Relaxed surfaces of KNO3 (Pnma)

Miller indices refer to the conventional cell with roughly a = 6.2 Å, b = 5.4 Å, c = 9.2 Å. A slab's termination, or an adsorbate's site, needn't be the most stable one. Unless it was free, the lattice is the bulk crystal's, which may come from another functional.

A (100) slab (8 K, 8 N and 24 O atoms), relaxed in r2SCAN:
40
Lattice="5.4238 0 0 0 9.2015 0 0 0 26.8643" pbc="T T F"
O 1.356 1.08 7.925
N 1.356 2.334 7.932
O 0.269 2.964 7.947
O 2.442 2.964 7.947
K 4.068 0.908 8.793
K 1.356 5.3 8.924
O 2.981 7.535 9.643
O 5.154 7.535 9.643
O 4.068 5.655 9.72
N 4.068 6.91 9.677
O 0.27 1.726 10.988
O 2.442 1.726 10.988
N 1.356 2.351 11.003
O 1.356 3.606 11.061
K 1.356 8.452 11.813
K 4.068 3.833 11.957
O 2.981 6.328 12.792
O 5.154 6.328 12.792
N 4.068 6.956 12.795
O 4.068 8.209 12.777
O 1.356 0.993 14.087
N 1.356 2.246 14.07
O 0.269 2.874 14.073
O 2.442 2.874 14.073
K 1.356 5.369 14.907
K 4.068 0.749 15.051
O 4.068 5.596 15.803
N 4.068 6.851 15.862
O 2.982 7.475 15.876
O 5.154 7.475 15.876
O 1.356 3.546 17.144
O 0.269 1.667 17.221
O 2.442 1.667 17.221
N 1.356 2.292 17.187
K 4.068 3.902 17.94
K 1.356 8.293 18.071
O 2.981 6.237 18.917
O 5.154 6.237 18.917
N 4.068 6.867 18.933
O 4.068 8.121 18.939

A (101) slab (12 K, 12 N and 36 O atoms), relaxed in r2SCAN:
60
Lattice="5.4238 0 0 0 11.1078 0 0 0 30.0583" pbc="T T F"
O 2.98 5.911 7.876
O 5.156 5.911 7.876
N 4.068 5.374 8.172
K 1.356 3.615 8.336
O 0.271 1.062 8.769
O 2.441 1.062 8.769
O 4.068 4.257 8.769
N 1.356 0.502 9.037
K 1.356 7.813 9.051
O 1.356 10.478 9.599
O 4.068 8.186 9.974
N 4.068 7.157 10.689
K 4.068 10.909 10.657
O 1.356 3.346 11.038
O 2.982 6.634 11.037
O 5.154 6.634 11.037
K 4.068 4.048 11.64
N 1.356 2.254 11.658
O 0.27 1.718 11.979
O 2.442 1.718 11.979
O 2.982 9.391 12.895
O 5.154 9.391 12.895
K 1.356 7.07 13.313
N 4.068 8.876 13.253
O 0.27 4.488 13.906
O 2.442 4.488 13.906
O 4.068 7.832 13.95
K 1.356 0.212 14.147
N 1.356 3.959 14.244
O 1.356 2.916 14.939
O 4.068 0.57 15.119
N 4.068 10.634 15.814
K 4.068 3.274 15.912
O 1.356 6.761 16.109
O 2.981 10.105 16.152
O 5.154 10.105 16.152
K 4.068 7.524 16.745
N 1.356 5.717 16.805
O 0.27 5.203 17.163
O 2.442 5.203 17.163
O 2.982 1.767 18.079
O 5.154 1.767 18.079
N 4.068 1.231 18.4
K 1.356 10.545 18.418
O 4.068 0.14 19.021
O 0.27 7.959 19.021
O 2.442 7.959 19.021
K 1.356 3.684 19.401
N 1.356 7.436 19.369
O 1.356 6.407 20.084
O 4.068 4.115 20.459
N 4.068 2.984 21.022
K 4.068 6.781 21.007
O 2.982 2.423 21.289
O 5.153 2.423 21.289
O 1.356 10.336 21.29
K 4.068 10.979 21.723
N 1.356 9.219 21.886
O 0.268 8.682 22.182
O 2.444 8.682 22.182

A (201) slab (16 K, 16 N and 48 O atoms), relaxed in r2SCAN:
80
Lattice="5.4238 0 0 0 19.4264 0 0 0 28.1188" pbc="T T F"
O 0.27 2.037 7.94
O 2.442 2.037 7.94
N 1.356 1.437 8.131
K 1.356 4.582 8.097
O 2.98 6.934 8.258
O 5.156 6.934 8.258
N 4.068 6.339 8.411
O 1.356 0.248 8.535
O 4.068 5.111 8.711
K 4.068 0.381 9.404
K 1.356 8.456 9.866
O 1.356 3.654 10.685
O 0.27 12.723 10.798
O 2.442 12.723 10.798
O 4.068 8.589 10.875
N 1.356 12.11 10.905
N 1.356 2.448 11.034
O 2.981 17.611 11.015
O 5.154 17.611 11.015
O 1.356 10.87 11.141
K 1.356 15.277 11.055
O 0.27 1.852 11.222
O 2.442 1.852 11.222
N 4.068 17.026 11.233
N 4.068 7.408 11.294
K 4.068 4.169 11.424
O 2.982 6.813 11.493
O 5.154 6.813 11.493
O 4.068 15.838 11.646
K 4.068 11.001 12.282
K 1.356 19.195 12.787
O 1.356 14.271 13.567
O 0.269 3.971 13.769
O 2.443 3.971 13.769
K 1.356 6.614 13.782
O 4.068 19.239 13.772
N 1.356 13.06 13.905
N 1.356 3.371 13.954
O 2.982 8.956 14.033
O 5.154 8.956 14.033
O 0.27 12.463 14.086
O 2.442 12.463 14.086
N 4.068 8.359 14.214
N 4.068 18.048 14.165
O 1.356 2.18 14.347
K 4.068 14.805 14.337
O 2.981 17.448 14.35
O 5.155 17.448 14.35
O 4.068 7.148 14.551
K 4.068 2.224 15.332
K 1.356 10.418 15.837
O 1.356 5.581 16.473
O 0.27 14.607 16.626
O 2.442 14.607 16.626
K 1.356 17.25 16.695
N 1.356 14.011 16.825
O 2.982 0.141 16.897
O 5.154 0.141 16.897
N 1.356 4.394 16.886
O 4.068 10.549 16.977
O 0.27 3.808 17.103
O 2.442 3.808 17.103
K 4.068 6.142 17.064
N 4.068 18.971 17.085
N 4.068 9.309 17.214
O 1.356 12.831 17.244
O 2.982 8.696 17.321
O 5.154 8.696 17.321
O 4.068 17.765 17.434
K 4.068 12.963 18.253
K 1.356 1.612 18.715
O 1.356 16.308 19.408
O 4.068 1.745 19.584
N 1.356 15.08 19.708
O 0.268 14.485 19.861
O 2.444 14.485 19.861
N 4.068 0.556 19.988
K 4.068 16.838 20.022
O 2.982 19.383 20.179
O 5.154 19.383 20.179

A (210) slab (16 K, 16 N and 48 O atoms), relaxed in r2SCAN:
80
Lattice="9.2015 0 0 0 12.5054 0 0 0 25.0938" pbc="T T F"
O 7.566 2.96 7.83
O 6.237 9.213 7.83
K 5.428 1.146 8.049
K 8.375 7.399 8.049
O 1.611 6.019 8.184
O 2.99 12.272 8.184
N 6.917 3.925 8.299
N 6.885 10.177 8.299
O 5.673 3.87 8.389
O 8.129 10.123 8.389
O 1.102 0.691 8.744
N 2.343 0.72 8.672
O 7.531 4.951 8.703
O 3.499 6.944 8.744
N 2.258 6.973 8.672
O 6.272 11.204 8.703
O 2.969 1.742 9.088
O 1.632 7.995 9.088
K 0.807 3.541 9.185
K 3.793 9.793 9.185
K 5.323 5.794 10.477
K 8.48 12.047 10.477
O 6.348 1.439 10.568
O 7.454 7.692 10.568
O 2.871 4.414 10.932
O 1.73 10.667 10.932
N 6.975 2.423 11.035
O 8.227 2.427 11.024
O 5.575 8.68 11.024
N 6.827 8.676 11.035
O 0.999 5.433 11.349
O 3.601 11.686 11.349
N 2.253 5.398 11.405
N 2.347 11.65 11.405
O 6.345 3.385 11.532
O 7.457 9.638 11.532
K 3.845 1.981 11.849
K 0.756 8.234 11.849
O 1.714 0.099 11.913
O 2.886 6.352 11.913
K 8.445 4.272 13.245
O 6.315 6.153 13.181
K 5.357 10.524 13.245
O 7.487 12.406 13.181
O 1.744 2.867 13.562
O 2.857 9.12 13.562
O 5.6 0.82 13.745
N 6.854 0.855 13.688
N 6.948 7.108 13.688
O 8.202 7.072 13.745
N 2.375 3.829 14.059
O 3.626 3.825 14.069
O 0.975 10.078 14.069
N 2.226 10.082 14.059
O 7.472 1.838 14.162
O 6.33 8.091 14.162
O 1.748 4.813 14.526
O 2.853 11.066 14.526
K 0.722 0.458 14.617
K 3.879 6.711 14.617
K 5.408 2.712 15.909
K 8.394 8.965 15.909
O 7.569 4.511 16.006
O 6.233 10.763 16.006
O 2.93 1.302 16.39
N 6.944 5.532 16.422
O 5.702 5.561 16.35
O 1.671 7.555 16.39
N 6.858 11.785 16.422
O 8.1 11.814 16.35
O 1.072 2.383 16.705
O 3.528 8.635 16.705
N 2.316 2.328 16.795
N 2.285 8.581 16.795
O 6.212 0.234 16.91
O 7.591 6.486 16.91
K 0.827 5.107 17.045
K 3.774 11.359 17.045
O 2.965 3.293 17.264
O 1.636 9.545 17.264
